Relaxed structures from a DFT study of the aqueous cleavage of the Si-N bond of SiF3-NHSiH3 (a cluster model of silicon nitride) by acid hydrolysis with H3O⁺; 3 further explicit waters

They can include metastable forms and fragments. Learned potentials proposed many of the starting structures.

The reactants' complex (3 F, 13 H, 1 N, 4 O and 2 Si atoms, charge +1, singlet), relaxed in B3LYP-D4 in a continuum of water:
23
pbc="F F F"
F -1.764 0.113 -1.375
Si -1.328 -1.233 -0.626
F -2.132 -2.372 -1.392
F -1.955 -1.1 0.834
N 0.306 -1.522 -0.571
Si 1.376 -2.159 -1.797
O -2.102 1.731 1.916
O 0.357 1.839 1.173
O 1.474 -0.396 1.9
O 0.561 1.988 -1.386
H 0.768 -1.204 0.297
H 0.552 -2.402 -3.003
H 1.997 -3.426 -1.341
H 2.448 -1.18 -2.096
H -2.677 2.337 1.42
H 0.804 0.979 1.475
H -2.456 0.844 1.736
H -0.632 1.8 1.442
H 0.422 1.902 0.152
H 2.438 -0.346 2.003
H 1.141 -0.748 2.742
H 0.649 2.904 -1.697
H -0.248 1.652 -1.805

The products' complex (3 F, 13 H, 1 N, 4 O and 2 Si atoms, charge +1, singlet), relaxed in B3LYP-D4 in a continuum of water:
23
pbc="F F F"
F 2.964 -2.003 0.248
Si 2.306 -0.455 0.503
F 1.655 1.085 0.706
F 3.773 0.087 0.981
N -1.368 -0.092 1.313
Si -2.059 -1.393 0.227
O 0.242 1.175 -2.195
O 1.233 -1.037 1.647
O 1.896 -0.357 -1.136
O -1.21 2.248 -0.36
H -1.914 0.057 2.172
H -1.151 -1.445 -0.931
H -2.045 -2.632 1.026
H -3.42 -0.952 -0.128
H -1.312 0.826 0.82
H 0.941 0.523 -1.738
H -0.345 1.611 -1.475
H 1.287 -1.99 1.815
H -2.071 2.565 -0.683
H -0.779 3.025 0.034
H 2.111 -1.133 -1.676
H -0.34 0.644 -2.769
H -0.392 -0.355 1.599

An intermediate (3 F, 13 H, 1 N, 4 O and 2 Si atoms, charge +1, singlet), relaxed in B3LYP-D4 in a continuum of water:
23
pbc="F F F"
F -2.554 -0.926 0.039
Si -1.239 0.069 -0.151
F -2.145 1.348 -0.709
F -0.167 -1.054 0.446
N -0.999 -0.574 -1.947
Si 0.086 -2.011 -2.209
O 0.601 0.746 3.069
O 2.41 0.754 0.97
O 0.262 1.148 -0.438
O -1.407 0.718 1.548
H -1.933 -0.788 -2.322
H 0.046 -2.289 -3.661
H 1.443 -1.624 -1.786
H -0.474 -3.137 -1.443
H 0.663 -0.053 3.617
H 3.073 1.463 0.916
H 0.119 2.103 -0.544
H -0.667 0.205 -2.532
H 1.366 0.706 2.449
H 2.884 -0.065 0.75
H 1.119 0.996 0.083
H -1.896 1.551 1.656
H -0.59 0.716 2.2

An intermediate (3 F, 13 H, 1 N, 4 O and 2 Si atoms, charge +1, singlet), relaxed in B3LYP-D4 in a continuum of water:
23
pbc="F F F"
F 2.329 -2.175 -0.612
Si 0.961 -1.327 -0.45
F 0.141 -2.241 -1.57
F 0.017 -1.832 0.775
N 0.626 0.167 -1.24
Si 0 0.293 -2.884
O -1.259 1.304 0.515
O 1.96 -0.319 0.864
O 0.573 1.38 2.38
O -2.713 -0.664 1.132
H -0.66 0.937 -0.204
H 0.808 -0.477 -3.859
H -1.404 -0.17 -2.925
H 0.062 1.733 -3.228
H -1.914 0.527 0.764
H 1.26 0.932 -0.997
H -0.641 1.435 1.305
H 1.473 0.316 1.47
H 2.586 -0.821 1.414
H 0.318 1.029 3.25
H 1.008 2.232 2.556
H -2.101 -1.417 1.044
H -3.43 -0.84 0.501

An intermediate (3 F, 13 H, 1 N, 4 O and 2 Si atoms, charge +1, singlet), relaxed in B3LYP-D4 in a continuum of water:
23
pbc="F F F"
F 0.132 -2.119 -1.265
Si -1.221 -1.231 -1.117
F -2.134 -1.072 -2.453
F -2.109 -2.545 -0.605
N -0.2 0.301 -1.741
Si -0.989 1.938 -1.687
O 0.482 0.457 1.815
O 1.226 -1.53 3.23
O -1.521 -0.358 0.272
O 2.209 0.85 -0.056
H 0.096 0.094 -2.704
H -2.434 1.757 -1.918
H -0.703 2.502 -0.356
H -0.373 2.748 -2.759
H 0.765 -0.35 2.393
H 1.22 0.634 1.131
H 0.689 0.364 -1.211
H 0.904 -1.483 4.145
H 0.885 -2.372 2.884
H -0.323 0.182 1.281
H -2.155 -0.765 0.886
H 2.975 0.252 -0.051
H 2.579 1.746 -0.115
